Relaxed crystal structures

V2P2O7 (P21/c), relaxed in r2SCAN+U:
{"group": "P2_1/c", "cell": {"a": 7.167, "b": 8.522, "c": 9.101, "beta": 114.37}, "sites": [["V", "4e", 0.2344, 0.9269, 0.11], ["V", "4e", 0.699, 0.4419, 0.8276], ["P", "4e", 0.9408, 0.7708, 0.7549], ["P", "4e", 0.535, 0.7737, 0.4685], ["O", "4e", 0.7528, 0.8313, 0.5948], ["O", "4e", 0.3936, 0.761, 0.5552], ["O", "4e", 0.1159, 0.7607, 0.7008], ["O", "4e", 0.9773, 0.9033, 0.8761], ["O", "4e", 0.8864, 0.6172, 0.8071], ["O", "4e", 0.4773, 0.9081, 0.3473], ["O", "4e", 0.5551, 0.6166, 0.3962]]}

V2P2O7 (P21/c), relaxed in r2SCAN+U:
{"group": "P2_1/c", "cell": {"a": 4.509, "b": 10.23, "c": 5.327, "beta": 96.47}, "sites": [["V", "4e", 0.4034, 0.1572, 0.5785], ["P", "4e", 0.1415, 0.611, 0.3493], ["O", "2a", 0, 0, 0], ["O", "4e", 0.114, 0.2016, 0.2465], ["O", "4e", 0.2831, 0.5458, 0.1343], ["O", "4e", 0.3759, 0.6745, 0.5392]]}

V2P2O7 (C2/c), relaxed in r2SCAN+U:
{"group": "I2/c", "cell": {"a": 6.543, "b": 8.459, "c": 9.056, "beta": 100.88}, "sites": [["V", "8f", 0.0109, 0.3153, -0.0021], ["P", "8f", 0.2183, 0.0072, 0.2051], ["O", "4e", 0, 0.0319, 0.25], ["O", "8f", 0.3683, -0.0017, 0.3555], ["O", "8f", 0.2462, 0.1546, 0.114], ["O", "8f", 0.215, 0.855, 0.1149]]}

V2P2O7 (C2/c), relaxed in r2SCAN:
{"group": "I2/c", "cell": {"a": 6.529, "b": 8.406, "c": 9.058, "beta": 100.76}, "sites": [["V", "8f", 0.0115, 0.3164, -0.0023], ["P", "8f", 0.2182, 0.0076, 0.2048], ["O", "4e", 0, 0.0339, 0.25], ["O", "8f", 0.3682, -0.0018, 0.3551], ["O", "8f", 0.2472, 0.1558, 0.1135], ["O", "8f", 0.2141, 0.8546, 0.1144]]}

VSi(PO4)2 (Pccn), relaxed in r2SCAN+U:
{"group": "Pccn", "cell": {"a": 8.906, "b": 8.996, "c": 8.175}, "sites": [["V", "4c", 0.25, 0.25, 0.1783], ["Si", "4d", 0.25, 0.75, 0.4902], ["P", "8e", 0.0744, 0.5768, 0.2396], ["O", "8e", 0.0812, 0.1066, 0.1998], ["O", "8e", 0.101, 0.0762, 0.678], ["O", "8e", 0.1115, 0.6959, 0.1031], ["O", "8e", 0.1926, 0.6126, 0.3792]]}
